Relaxed point defects in BaGa4O7 (C2/c)

Each is one defect in a periodic cell, named by the atoms that it adds and removes. Nearby atoms may have rearranged, and its site needn't be the most stable one. Unless it was free, the lattice is the bulk crystal's, which may come from another functional.

Sb in place of one Ga atom (Ba8Ga31O56Sb, charge +2), loosely relaxed in r2SCAN:
96
Lattice="-1.4555 9.4102 5.6001 -1.4555 -9.4102 5.6001 12.2077 0 5.5943" pbc="T T T"
Ga 1.81 -0.767 1.656
O 3.535 -0.431 2.264
O 0.659 -0.344 3.043
O 0.728 2.396 3.669
Sb 0.548 4.235 3.949
Ga 4.015 -0.602 4.066
Ga 0.712 -5.352 4.201
Ga 7.207 -0.586 4.388
O 5.594 0.236 4.37
Ga 1.066 0.715 4.486
O -0.936 -4.58 4.644
O 3.939 -2.312 4.608
O 2.804 0.463 5.049
O 3.952 4.259 5.163
O 10.342 -0.262 5.43
O -0.065 0.403 5.876
O 1.089 4.331 5.867
O 1.217 -5.231 6.03
O 7.525 -0.688 6.282
O -0.048 -2.376 6.439
O 6.923 2.227 6.54
O 0.006 7.027 6.49
Ga 2.968 -5.497 6.632
Ga 2.871 3.932 6.595
Ga -0.079 -4.13 6.719
Ga 9.302 -0.871 6.817
Ba 5.276 -2.849 6.9
Ga 3.245 0.616 6.87
Ba 5.245 6.55 6.912
Ba 11.566 1.689 7.015
Ga -0.087 5.331 7.051
Ga 7.509 -5.582 7.233
O 4.843 -0.191 7.168
Ga 6.47 0.607 7.194
Ga 7.464 3.83 7.179
O -1.72 4.532 7.215
Ga 0.31 -0.79 7.27
O 3.264 -7.103 7.407
O 3.09 2.33 7.405
O -1.636 -4.892 7.494
O 9.903 -2.465 7.462
O 9.293 3.986 7.735
O 2.059 -0.466 7.854
O 3.331 -4.311 8.01
O 3.212 5.131 7.951
O 9.644 0.276 8.228
O 6.527 -5.011 8.655
O 0.495 -4.169 8.728
O -0.802 -0.424 8.679
O 6.539 4.383 8.655
O 0.434 5.131 8.836
O 6.812 -8.708 9.078
O 6.815 0.684 9.081
O -0.735 2.357 9.265
O 6.192 7.194 9.349
Ga 2.269 -3.907 9.425
O 6.289 -2.221 9.352
Ga 2.184 5.485 9.434
Ga 8.594 0.834 9.623
Ga 9.397 4.072 9.605
Ba 4.554 -6.542 9.683
Ga 9.656 -5.315 9.66
Ga 2.556 -0.6 9.659
Ba 4.529 2.851 9.69
Ba 10.856 -1.764 9.835
Ga 6.804 -3.827 10.031
Ga 5.774 -0.618 10.005
O 4.155 0.207 9.972
O 11.053 4.911 9.991
Ga 6.712 5.6 10.031
Ga -0.387 0.755 10.056
O 2.505 -2.312 10.22
O 9.197 -6.944 10.27
O 9.165 2.442 10.282
O 8.62 -4.05 10.633
O 8.522 5.402 10.574
O 1.35 0.43 10.662
O 2.588 4.312 10.805
O 8.935 -0.313 11.031
O 5.751 -4.379 11.421
O 5.743 4.997 11.443
O -1.52 0.385 11.461
O 6.111 -0.704 11.892
O 5.531 2.222 12.149
Ga 7.897 -0.888 12.427
Ga 8.884 5.32 12.431
Ga 8.893 -4.114 12.495
Ga 1.84 0.596 12.462
Ba 10.127 1.775 12.678
O 3.433 -0.227 12.769
Ga 5.048 0.602 12.784
O 8.48 -2.487 13.119
O 7.866 4.047 13.403
O 8.194 0.274 13.835
Ga 7.135 0.88 15.199
Ba 9.366 -1.705 15.508

Sb in place of one Ga atom (Ba8Ga31O56Sb), loosely relaxed in r2SCAN:
96
Lattice="-1.4555 9.4102 5.6001 -1.4555 -9.4102 5.6001 12.2077 0 5.5943" pbc="T T T"
Ga 1.896 -0.686 1.677
O 3.667 -0.6 2.251
O 0.858 -0.038 3.079
O -0.11 2.466 3.992
O -1.027 -4.411 4.145
Ga 4.192 -0.827 4.056
Ba -1.079 -1.681 4.207
Ga 0.577 -5.252 4.314
O 5.675 0.201 4.329
Ga 0.354 4.203 4.327
O 4.494 -2.574 4.366
Ga 7.321 -0.592 4.356
Sb 1.423 1.209 4.527
O 2.854 -0.31 5.223
O 3.824 -5.22 5.324
O 3.851 4.189 5.274
O 10.535 -0.215 5.363
O 0.228 0.397 5.883
O 0.988 4.279 6.115
O 0.974 -5.219 6.152
O 7.725 -0.606 6.211
O -0.025 -2.392 6.564
O 6.878 2.248 6.562
Ga 2.722 3.696 6.625
Ga 2.721 -5.564 6.747
O -0.134 7.117 6.664
Ga 9.498 -0.795 6.762
O -1.801 -4.892 6.946
Ga 3.405 0.314 6.903
O -1.739 4.54 6.947
Ba 5.098 -3.002 6.967
Ba 11.676 1.87 6.979
Ga -0.181 -4.095 7.118
Ba 4.968 6.414 7.081
Ga 7.406 -5.558 7.203
O 5.06 -0.338 7.207
Ga 6.627 0.576 7.186
Ga 7.362 3.88 7.219
Ga -0.138 5.383 7.16
Ga 0.489 -0.811 7.293
O 3.092 2.044 7.307
O 3.026 -7.178 7.531
O 10.039 -2.384 7.459
O 9.144 4.139 7.749
O 9.178 -5.251 7.755
O 2.227 -0.713 7.948
O 3.085 -4.362 8.11
O 3.12 4.745 8.077
O 9.778 0.392 8.158
O 6.355 -5.043 8.623
O 6.311 4.39 8.63
O -0.627 -0.287 8.655
O 0.244 -4.34 8.941
O 6.947 -8.759 9.017
O 0.32 5.306 8.993
O 6.963 0.622 9.052
O 6.197 -2.275 9.309
O -0.639 2.484 9.294
O 6.267 7.192 9.303
Ga 2.002 -4.001 9.55
Ga 2.13 5.332 9.494
Ga 9.55 -5.215 9.614
Ga 8.743 0.914 9.581
Ga 9.492 4.172 9.616
Ba 4.431 -6.536 9.74
Ba 4.41 2.799 9.693
O 11.036 5.145 9.701
Ga 2.607 -0.714 9.778
Ga 5.864 -0.63 9.944
O 4.212 0.124 9.942
Ga 6.65 -3.874 10.031
Ga 6.632 5.566 10.029
Ga -0.262 0.874 10.051
O 9.182 -6.871 10.226
O 9.02 2.566 10.287
O 2.318 -2.397 10.363
O 8.432 -4.039 10.58
O 8.407 5.387 10.583
O 1.473 0.498 10.672
O 9.155 -0.25 10.966
O 5.554 -4.384 11.412
O 5.579 5.007 11.412
O -1.355 0.465 11.475
O 6.277 -0.583 11.803
O 5.397 2.25 12.136
Ga 8.806 -4.038 12.442
Ga 8.059 -0.764 12.351
Ga 8.844 5.359 12.416
Ga 1.896 0.576 12.506
Ba 10.378 1.863 12.53
O 3.502 -0.248 12.722
Ga 5.128 0.574 12.747
O 8.524 -2.372 13.056
O 8.359 0.426 13.741
Ga 7.275 0.92 15.136
Ba 9.554 -1.655 15.426

Sb in place of one Ga atom (Ba8Ga31O56Sb, charge +1, atomic moments summing to 0.7 μB), loosely relaxed in r2SCAN:
96
Lattice="-1.4555 9.4102 5.6001 -1.4555 -9.4102 5.6001 12.2077 0 5.5943" pbc="T T T"
Ga 1.888 -0.749 1.666
O 3.631 -0.542 2.273
O 0.833 -0.184 3.128
O 0.152 2.516 3.854
O -1.007 -4.452 4.108
Ga 4.187 -0.759 4.051
Ga 0.591 -5.285 4.326
O 5.693 0.206 4.264
Ga 0.473 4.27 4.342
Ga 7.319 -0.6 4.386
Sb 1.302 1.061 4.543
O 4.183 -2.465 4.562
O 2.912 0.029 5.209
O 3.871 -5.205 5.31
O 3.877 4.214 5.26
O 10.48 -0.217 5.374
O 0.105 0.377 5.893
O 1.023 4.246 6.131
O 1.014 -5.22 6.154
O 7.69 -0.65 6.244
O 0.002 -2.395 6.531
O 6.922 2.227 6.54
O -0.058 7.056 6.609
Ga 2.768 -5.544 6.733
Ga 2.782 3.815 6.669
Ga 9.47 -0.823 6.78
O -1.759 -4.899 6.922
Ba 11.648 1.86 6.933
O -1.725 4.513 6.901
Ba 5.156 -2.981 6.974
Ga 3.408 0.437 7.006
Ba 5.121 6.457 6.983
Ga -0.145 -4.097 7.107
O 5.038 -0.302 7.097
Ga 7.433 -5.561 7.182
Ga 6.619 0.581 7.198
Ga 7.416 3.855 7.193
Ga -0.132 5.343 7.161
Ga 0.425 -0.832 7.333
O 10.039 -2.423 7.428
O 3.069 2.159 7.376
O 3.052 -7.152 7.533
O 9.208 4.078 7.713
O 2.177 -0.638 7.925
O 3.149 -4.354 8.105
O 3.179 4.923 8.085
O 9.774 0.337 8.189
O 6.414 -5.019 8.607
O 6.37 4.391 8.595
O -0.693 -0.325 8.682
O 0.301 -4.249 8.932
O 6.902 -8.742 9.034
O 0.326 5.239 8.974
O 6.938 0.652 9.064
O 6.214 -2.24 9.329
O -0.708 2.437 9.33
O 6.221 7.184 9.311
Ga 2.066 -3.96 9.529
Ga 2.116 5.37 9.508
Ga 9.57 -5.239 9.57
Ga 8.726 0.892 9.591
Ga 9.539 4.149 9.58
Ba 4.489 -6.524 9.725
Ba 4.433 2.853 9.7
O 11.099 5.086 9.684
Ba 10.976 -1.784 9.835
Ga 2.589 -0.668 9.764
O 4.2 0.167 9.804
Ga 6.705 -3.849 10.009
Ga 5.841 -0.604 9.969
Ga 6.672 5.559 9.996
Ga -0.31 0.834 10.08
O 9.18 -6.881 10.193
O 2.376 -2.359 10.335
O 9.163 2.526 10.261
O 8.5 -4.009 10.533
O 8.458 5.382 10.529
O 1.433 0.5 10.676
O 9.076 -0.263 10.994
O 5.632 -4.403 11.387
O 5.624 4.994 11.38
O -1.407 0.425 11.503
O 6.204 -0.626 11.831
O 5.439 2.238 12.124
Ga 8.84 -4.068 12.407
Ga 7.991 -0.82 12.366
Ga 8.867 5.332 12.371
Ga 1.873 0.599 12.501
O 3.481 -0.221 12.633
Ba 10.228 1.852 12.643
Ga 5.102 0.59 12.77
O 8.491 -2.426 13.049
O 7.767 4.104 13.306
O 8.29 0.351 13.766
Ga 7.227 0.908 15.144
Ba 9.488 -1.706 15.44

Sb in place of one Ga atom (Ba8Ga31O56Sb, charge +2), relaxed in HSE06:
96
Lattice="-1.4555 9.4102 5.6001 -1.4555 -9.4102 5.6001 12.2077 0 5.5943" pbc="T T T"
Ga 1.947 -0.836 1.624
O 3.632 -0.476 2.3
O 0.84 -0.389 3.143
O 0.816 2.448 3.786
O -1.063 -4.522 4.131
Ga 4.191 -0.657 4.097
O 5.76 0.185 4.115
O -1.043 4.907 4.112
Ga 0.554 -5.311 4.352
Ga 7.363 -0.62 4.367
Ga 0.585 4.224 4.381
Sb 1.253 0.8 4.538
O 3.845 -2.295 4.676
O 3.016 0.529 5.127
O 3.837 -5.066 5.338
O 3.832 4.285 5.315
O 10.542 -0.268 5.361
O 0.098 0.39 5.947
O 0.992 -5.207 6.174
O 7.753 -0.6 6.203
O 1.009 4.176 6.182
O -0.007 -2.39 6.544
O 6.923 2.252 6.521
O -0.001 6.984 6.574
Ga 2.754 -5.497 6.748
Ga 9.518 -0.84 6.761
Ga 2.788 3.896 6.761
O -1.782 -4.889 6.936
O 5.057 -0.232 6.873
Ba 11.683 1.851 6.92
O -1.77 4.491 6.918
Ba 5.108 -2.944 6.972
Ba 5.13 6.484 6.981
Ga -0.167 -4.092 7.128
Ga 6.655 0.599 7.139
Ga 7.378 -5.533 7.207
Ga 7.382 3.865 7.205
Ga -0.17 5.29 7.168
Ga 3.505 0.557 7.252
O 10 -2.459 7.406
Ga 0.423 -0.871 7.395
O 3.13 -7.11 7.489
O 3.129 2.274 7.505
O 9.168 4.086 7.737
O 2.171 -0.569 7.907
O 3.126 -4.334 8.131
O 3.117 5.072 8.136
O 9.849 0.292 8.179
O 6.344 -5.01 8.615
O 6.331 4.371 8.609
O -0.695 -0.354 8.713
O 0.293 -4.181 8.957
O 6.993 0.602 8.993
O 0.263 5.208 8.979
O 6.136 -2.243 9.338
O 6.186 7.143 9.336
O -0.756 2.41 9.374
O 4.206 0.203 9.511
Ga 2.022 5.492 9.544
Ga 9.515 -5.293 9.58
Ga 2.067 -3.921 9.552
Ga 8.77 0.835 9.557
Ga 9.548 4.091 9.59
Ba 4.412 -6.499 9.76
Ba 10.855 -1.914 9.85
Ga 2.592 -0.632 9.776
Ba 4.371 2.968 9.802
Ga 5.837 -0.574 9.908
Ga 6.642 -3.847 10.011
Ga 6.662 5.527 10.003
Ga -0.331 0.818 10.102
O 9.199 -6.947 10.194
O 9.309 2.431 10.219
O 2.421 -2.318 10.322
O 8.438 -4.066 10.531
O 8.442 5.293 10.53
O 1.421 0.503 10.677
O 9.067 -0.308 10.969
O 5.607 -4.382 11.415
O 5.606 5.025 11.404
O -1.395 0.382 11.539
O 6.21 -0.559 11.754
O 5.418 2.267 12.146
Ga 7.975 -0.843 12.335
Ga 8.798 -4.097 12.399
O 3.511 -0.18 12.44
Ga 8.824 5.295 12.38
Ga 1.892 0.631 12.499
Ga 5.116 0.612 12.75
Ba 10.171 1.839 12.693
O 8.467 -2.448 13.013
O 7.711 4.093 13.323
O 8.302 0.297 13.745
O 5.507 0.588 14.588
Ga 7.267 0.843 15.137
Ba 9.5 -1.805 15.409

Sb in place of one Ga atom (Ba8Ga31O56Sb, charge +1, atomic moments summing to 0.8 μB), loosely relaxed in HSE06:
96
Lattice="-1.4555 9.4102 5.6001 -1.4555 -9.4102 5.6001 12.2077 0 5.5943" pbc="T T T"
Ga 1.899 -0.75 1.673
O 3.639 -0.526 2.282
O 0.856 -0.18 3.139
O 0.2 2.512 3.834
O -1.027 -4.466 4.127
Ga 4.201 -0.77 4.053
Ga 0.578 -5.29 4.326
O 5.711 0.186 4.26
Ga 0.47 4.265 4.328
Ga 7.339 -0.607 4.378
Sb 1.319 1.057 4.545
O 4.156 -2.473 4.554
O 2.933 0.034 5.199
O 3.837 4.216 5.244
O 3.844 -5.208 5.29
O 10.52 -0.231 5.371
O 0.138 0.386 5.901
O 1.012 -5.19 6.145
O 1.008 4.27 6.117
O 7.729 -0.605 6.226
O -0.003 -2.384 6.552
O 6.898 2.243 6.556
O -0.066 7.062 6.633
Ga 2.763 -5.539 6.723
Ga 2.763 3.822 6.663
Ga 9.498 -0.814 6.774
O -1.774 -4.885 6.931
Ba 11.667 1.855 6.927
O -1.753 4.52 6.917
Ba 5.137 -2.973 6.978
Ga 3.417 0.453 7.001
Ba 5.099 6.461 6.99
Ga -0.158 -4.089 7.101
O 5.044 -0.286 7.103
Ga 7.4 -5.555 7.197
Ga 6.63 0.586 7.186
Ga 7.392 3.865 7.204
Ga -0.156 5.343 7.153
Ga 0.439 -0.827 7.337
O 3.083 2.172 7.346
O 10.028 -2.417 7.428
O 3.077 -7.145 7.505
O 9.178 -5.274 7.732
O 9.172 4.12 7.737
O 2.181 -0.598 7.928
O 3.125 -4.351 8.088
O 3.153 4.919 8.077
O 9.808 0.336 8.183
O 6.368 -5.021 8.612
O 6.338 4.391 8.601
O -0.669 -0.321 8.685
O 0.291 -4.252 8.921
O 6.978 0.613 9.045
O 0.313 5.209 8.958
O 6.183 -2.256 9.343
O 6.193 7.163 9.33
O -0.713 2.429 9.353
Ga 2.057 -3.962 9.516
Ga 2.098 5.368 9.499
Ga 9.55 -5.249 9.588
Ga 8.756 0.883 9.58
Ga 9.525 4.152 9.598
Ba 4.454 -6.534 9.742
Ba 4.411 2.854 9.709
O 11.091 5.072 9.703
Ba 10.992 -1.785 9.831
Ga 2.61 -0.669 9.761
O 4.218 0.168 9.818
Ga 6.669 -3.862 10.017
Ga 5.854 -0.607 9.957
Ga 6.646 5.544 10.007
Ga -0.3 0.831 10.085
O 9.2 -6.903 10.191
O 9.198 2.51 10.245
O 2.407 -2.366 10.304
O 8.456 -4.049 10.551
O 8.421 5.347 10.552
O 1.435 0.466 10.683
O 9.104 -0.263 10.985
O 5.6 -4.403 11.397
O 5.596 4.992 11.392
O -1.378 0.422 11.516
O 6.242 -0.589 11.812
O 5.416 2.25 12.14
Ga 8.823 -4.063 12.416
Ga 8.018 -0.806 12.357
Ga 8.838 5.334 12.391
Ga 1.888 0.602 12.499
O 3.496 -0.219 12.629
Ba 10.252 1.853 12.64
Ga 5.115 0.59 12.757
O 8.523 -2.408 13.031
O 8.327 0.355 13.759
O 5.493 0.618 14.615
Ga 7.261 0.887 15.141
Ba 9.522 -1.711 15.431

Sb in place of one Ga atom (Ba8Ga31O56Sb), relaxed in HSE06:
96
Lattice="-1.4555 9.4102 5.6001 -1.4555 -9.4102 5.6001 12.2077 0 5.5943" pbc="T T T"
Ga 1.926 -0.714 1.682
O 3.686 -0.563 2.262
O 0.899 -0.073 3.094
O -0.032 2.476 3.897
Ga 4.21 -0.817 4.061
O -1.053 -4.434 4.161
Ba -1.068 -1.698 4.196
Ga 0.549 -5.266 4.326
O 5.71 0.182 4.301
Ga 0.361 4.2 4.315
O 4.394 -2.568 4.39
Ga 7.351 -0.597 4.359
Sb 1.435 1.201 4.513
O 2.901 -0.264 5.227
O 3.789 -5.205 5.317
O 3.802 4.226 5.264
O 10.568 -0.236 5.359
O 0.229 0.406 5.86
O 0.95 4.232 6.117
O 0.955 -5.209 6.162
O 7.769 -0.569 6.204
O -0.004 -2.378 6.561
O 6.862 2.254 6.584
Ga 2.703 3.709 6.626
O -0.048 7.084 6.649
Ga 2.706 -5.555 6.742
Ga 9.53 -0.789 6.764
Ga 3.429 0.348 6.899
Ba 5.066 -2.984 6.979
Ba 11.726 1.862 6.953
O -1.777 4.543 6.964
Ga -0.2 -4.074 7.12
Ba 4.962 6.424 7.066
Ga 7.359 -5.545 7.22
O 5.079 -0.319 7.177
Ga 6.646 0.576 7.188
Ga 7.335 3.884 7.232
Ga -0.166 5.36 7.152
Ga 0.499 -0.796 7.28
O 3.125 2.076 7.295
O 10.054 -2.381 7.448
O 3.071 -7.158 7.505
O 9.125 -5.221 7.774
O 9.106 4.173 7.774
O 2.229 -0.661 7.938
O 3.047 -4.357 8.104
O 3.086 4.769 8.071
O 9.826 0.378 8.163
O 6.3 -5.049 8.632
O 6.278 4.386 8.637
O -0.6 -0.286 8.65
O 0.218 -4.275 8.948
O 7.01 0.582 9.044
O 0.288 5.262 8.978
O 6.148 -2.288 9.341
O -0.669 2.466 9.337
O 6.21 7.168 9.325
Ga 1.983 -3.965 9.541
Ga 2.089 5.334 9.487
Ga 9.526 -5.227 9.62
Ga 8.78 0.895 9.576
Ga 9.48 4.167 9.629
Ba 4.362 2.81 9.705
Ba 4.378 -6.533 9.782
Ga 2.628 -0.69 9.758
O 11.026 5.117 9.753
Ga 5.878 -0.628 9.95
O 4.235 0.136 9.906
Ga 6.606 -3.888 10.038
Ga 6.598 5.549 10.037
Ga -0.249 0.858 10.057
O 9.221 -6.897 10.204
O 2.351 -2.372 10.333
O 9.095 2.535 10.276
O 8.383 -4.085 10.591
O 8.364 5.341 10.599
O 1.486 0.497 10.671
O 9.174 -0.253 10.971
O 5.526 -4.391 11.426
O 5.546 5.01 11.424
O -1.322 0.428 11.481
O 6.306 -0.557 11.798
O 5.396 2.259 12.146
Ga 8.782 -4.044 12.442
Ga 8.08 -0.768 12.35
Ga 8.811 5.356 12.426
Ga 1.915 0.591 12.5
O 10.392 -4.869 12.554
Ba 10.375 1.859 12.571
O 3.522 -0.225 12.689
Ga 5.146 0.583 12.745
O 8.55 -2.373 13.04
O 8.393 0.398 13.748
O 5.54 0.607 14.602
Ga 7.31 0.893 15.135
Ba 9.602 -1.677 15.417
